Relaxed crystal structures

La3AlGe3 (Imm2), relaxed in r2SCAN+rVV10:
{"group": "Imm2", "cell": {"a": 4.147, "b": 4.52, "c": 18.994}, "sites": [["La", "2a", 0, 0, 0], ["La", "2a", 0, 0, 0.3709], ["La", "2b", 0, 0.5, 0.6815], ["Al", "2b", 0, 0.5, 0.2512], ["Ge", "2a", 0, 0, 0.5399], ["Ge", "2a", 0, 0, 0.8261], ["Ge", "2b", 0, 0.5, 0.1206]]}

LaAl3Ge3 (R-3), relaxed in r2SCAN+rVV10:
{"group": "R-3", "cell": {"a": 7.228, "c": 21.626}, "sites": [["La", "6c", 0, 0, 0.1661], ["Al", "18f", 0.0011, 0.3353, 0.6244], ["Ge", "18f", -0.0004, 0.6722, 0.5871]]}

Y10CoAl3 (P63/mmc), relaxed in r2SCAN+rVV10:
{"group": "P6_3/mmc", "cell": {"a": 9.542, "c": 9.582}, "sites": [["Y", "2a", 0, 0, 0], ["Y", "6h", 0.5422, 0.0844, 0.25], ["Y", "12k", 0.2094, 0.4188, 0.0635], ["Co", "2c", "1/3", "2/3", 0.25], ["Al", "6h", 0.8876, 0.7752, 0.25]]}

La3AlSn3 (C2/m), relaxed in r2SCAN+rVV10:
{"group": "C2/m", "cell": {"a": 11.954, "b": 4.669, "c": 15.459, "beta": 108.52}, "sites": [["La", "4i", 0.0149, 0, 0.3827], ["La", "4i", 0.104, 0, 0.9215], ["La", "4i", 0.2347, 0, 0.2308], ["Al", "4i", 0.2737, 0, 0.6189], ["Sn", "4i", 0.3478, 0, 0.4555], ["Sn", "4i", 0.38, 0, 0.9239], ["Sn", "4i", 0.4851, 0, 0.7688]]}

Th3Al4 (Immm), relaxed in r2SCAN+rVV10:
{"group": "Immm", "cell": {"a": 4.279, "b": 4.315, "c": 19.253}, "sites": [["Th", "2a", 0, 0, 0], ["Th", "4j", 0.5, 0, 0.1889], ["Al", "4i", 0, 0, 0.4345], ["Al", "4j", 0.5, 0, 0.3602]]}

Zr3Ga3Al (C2/m), relaxed in r2SCAN+rVV10:
{"group": "C2/m", "cell": {"a": 10.297, "b": 3.961, "c": 13.368, "beta": 108.95}, "sites": [["Zr", "4i", 0.0113, 0, 0.3735], ["Zr", "4i", 0.1105, 0, 0.9247], ["Zr", "4i", 0.2403, 0, 0.2262], ["Ga", "4i", 0.3717, 0, 0.4574], ["Ga", "4i", 0.386, 0, 0.9249], ["Ga", "4i", 0.4868, 0, 0.7771], ["Al", "4i", 0.2708, 0, 0.6174]]}

WAl6 (Cmcm), relaxed in r2SCAN+rVV10:
{"group": "Cmcm", "cell": {"a": 7.66, "b": 6.753, "c": 9.009}, "sites": [["W", "4c", 0, 0.0478, 0.25], ["Al", "8e", 0.1737, 0, 0], ["Al", "8f", 0, 0.3756, 0.1041], ["Al", "8g", 0.1799, 0.7124, 0.25]]}

ThAl4Si2 (Cmmm), relaxed in r2SCAN+rVV10:
{"group": "Cmmm", "cell": {"a": 4.095, "b": 15.071, "c": 4.022}, "sites": [["Th", "2a", 0, 0, 0], ["Al", "4i", 0, 0.3127, 0], ["Al", "4j", 0, 0.1854, 0.5], ["Si", "4j", 0, 0.4229, 0.5]]}
